Relaxed surfaces of Ba2CdAs2 (Pm)

Miller indices refer to the conventional cell with roughly a = 23.5 Å, b = 4.7 Å, c = 13.4 Å, beta = 90.2°. A slab's termination, or an adsorbate's site, needn't be the most stable one. Unless it was free, the lattice is the bulk crystal's, which may come from another functional.

A (100) slab (18 As, 18 Ba and 9 Cd atoms), relaxed in r2SCAN with the first 29 atoms held:
45
Lattice="4.6757 0 0 0 13.1781 0 0 0 38.6028" pbc="T T F"
Ba 2.338 6.119 12.241
Ba 0 9.794 12.352
Ba 2.338 1.843 12.78
As 0 12.841 13.524
As 0 4.078 13.624
As 2.338 8.415 14.686
Cd 0 1.764 15.377
Ba 2.338 11.852 15.562
Ba 2.338 5.002 15.828
Cd 0 8.783 15.927
As 2.338 1.849 16.938
As 0 10.624 17.958
As 0 5.965 18.373
Ba 2.338 8.476 18.585
Ba 0 2.543 19.108
Ba 2.338 12.5 19.302
Cd 2.338 5.133 19.469
Cd 0 10.378 20.914
As 0 0.003 21.356
As 2.338 3.841 21.72
As 2.338 9.154 21.846
Ba 0 6.47 22.068
Cd 0 2.49 22.65
Ba 2.338 13.099 23.687
Ba 0 9.605 24.49
Ba 2.338 4.233 25.03
As 0 1.877 25.227
As 0 6.57 25.438
As 2.338 10.908 26.403
Ba 2.338 5.501 8.193
Cd 0 9.205 9.044
As 2.338 2.622 9.628
As 2.338 10.565 9.746
Ba 0 13.06 9.776
As 0 6.605 9.968
Cd 0 3.748 10.667
Ba 2.338 0.868 27.502
Cd 0 4.894 27.499
Ba 2.338 7.786 27.865
Cd 0 10.968 27.956
As 2.338 4.242 28.69
As 0 0.07 29.686
As 0 8.996 29.819
Ba 0 3.041 30.455
Ba 2.338 11.112 30.649

A (001) slab (36 As, 36 Ba and 18 Cd atoms), relaxed in r2SCAN with the first 30 atoms held:
90
Lattice="9.3514 0 0 0 23.5799 0 0 0 28.9779" pbc="T T F"
Ba 2.338 14.248 12.606
Ba 7.014 14.248 12.606
As 0 20.027 12.919
As 4.676 20.027 12.919
Ba 0 0.21 13.171
Ba 4.676 0.21 13.171
Ba 2.338 9.866 13.227
Ba 7.014 9.866 13.227
As 0 3.839 13.302
As 4.676 3.839 13.302
As 0 12.197 13.297
As 4.676 12.197 13.297
Ba 2.338 5.993 14.304
Ba 7.014 5.993 14.304
Cd 0 18.184 15.029
Cd 4.676 18.184 15.029
As 2.338 16.624 15.122
As 7.014 16.624 15.122
Ba 2.338 20.782 15.095
Ba 7.014 20.782 15.095
As 0 8.335 15.19
As 4.676 8.335 15.19
Cd 0 10.915 15.791
Cd 4.676 10.915 15.791
Ba 0 14.457 15.827
Ba 4.676 14.457 15.827
As 2.338 0.346 16.011
As 7.014 0.346 16.011
Ba 0 2.865 16.284
Ba 4.676 2.865 16.284
Ba 2.338 5.414 7.919
Ba 2.338 14.696 8.511
Ba 7.014 14.725 8.513
As 7.014 18.832 8.661
As 2.338 18.857 8.664
As 0.034 3.767 8.911
As 4.641 3.767 8.911
Cd 0.007 17.644 8.979
Cd 4.669 17.644 8.979
As 2.338 11.561 9.511
As 7.014 11.597 9.508
Cd 0.029 1.229 9.608
Cd 4.647 1.229 9.608
Ba 4.74 9.13 9.656
Ba 9.287 9.13 9.656
Ba 4.685 21.097 9.789
Ba 9.342 21.097 9.789
Cd 0.008 12.523 10.54
Cd 4.667 12.523 10.54
As 0.003 15.409 10.523
As 4.672 15.409 10.523
As 2.338 23.477 10.619
As 7.014 23.542 10.592
As 2.338 7.181 10.803
Ba 7.014 3.333 10.981
Cd 0.003 5.705 11.06
Cd 4.672 5.705 11.06
As 7.014 7.197 11.056
Ba 2.338 3.188 11.222
Ba 2.338 17.974 11.941
Ba 7.014 17.971 11.943
As 2.338 11.83 17.211
As 7.014 11.841 17.196
Cd 0.016 22.86 17.263
Cd 4.659 22.86 17.263
Ba 7.014 8.422 17.447
As 4.677 19.907 17.432
As 9.35 19.907 17.432
As 2.338 4.779 17.64
Ba 2.338 8.426 17.571
As 7.014 4.792 18.094
Ba 2.338 17.543 18.17
Ba 7.014 17.545 18.17
Cd 0.131 5.943 18.61
Cd 4.544 5.943 18.61
Cd 2.338 14.089 18.646
Cd 7.014 14.095 18.64
As 0 15.235 19.164
As 4.675 15.235 19.164
Ba 7.014 1.719 19.269
Ba 2.338 1.837 19.353
Ba 4.688 11.414 19.484
Ba 9.34 11.414 19.484
Ba 2.338 21.274 19.506
Ba 7.014 21.296 19.482
As 4.701 8.292 19.87
As 9.326 8.292 19.87
As 0.029 23.414 19.937
As 4.647 23.414 19.937
Ba 7.014 6.695 21.067
